Relaxed surfaces of Fe (Im-3m)

Miller indices refer to the conventional cell with roughly a = 2.9 Å. A slab's termination, or an adsorbate's site, needn't be the most stable one. Unless it was free, the lattice is the bulk crystal's, which may come from another functional.

A (110) slab with N added as an adsorbate (Fe35N, net moment 86.1 μB), relaxed in RPBE with the first 21 atoms held:
36
Lattice="-4.1296 4.6721 0 -6.6074 -2.3361 0 0 0 22.2323" pbc="T T F"
Fe -7.433 0 5.793
Fe -4.956 0 5.793
Fe -2.478 0 5.793
Fe 0 0 5.793
Fe -8.259 2.336 5.793
Fe -5.781 2.336 5.793
Fe -3.304 2.336 5.793
Fe -5.781 -1.168 7.823
Fe -3.304 -1.168 7.823
Fe -9.085 1.168 7.823
Fe -6.607 1.168 7.823
Fe -4.13 1.168 7.823
Fe -1.652 1.168 7.823
Fe -4.956 3.504 7.823
Fe -7.433 0 9.866
Fe -4.956 0 9.866
Fe -2.478 0 9.866
Fe 0 0 9.866
Fe -8.259 2.336 9.866
Fe -5.781 2.336 9.866
Fe -3.304 2.336 9.866
Fe -5.771 -1.168 11.928
Fe -3.303 -1.168 11.909
Fe -9.095 1.152 11.891
Fe -6.602 1.164 11.934
Fe -4.136 1.172 11.935
Fe -1.642 1.184 11.891
Fe -4.966 3.504 11.928
Fe -0.001 0.001 13.941
Fe -2.356 0.179 13.921
Fe -8.383 2.158 13.921
Fe -7.398 -0.016 13.957
Fe -4.881 -0.023 14.01
Fe -5.857 2.358 14.008
Fe -3.34 2.353 13.959
N -3.304 -1.167 14.576
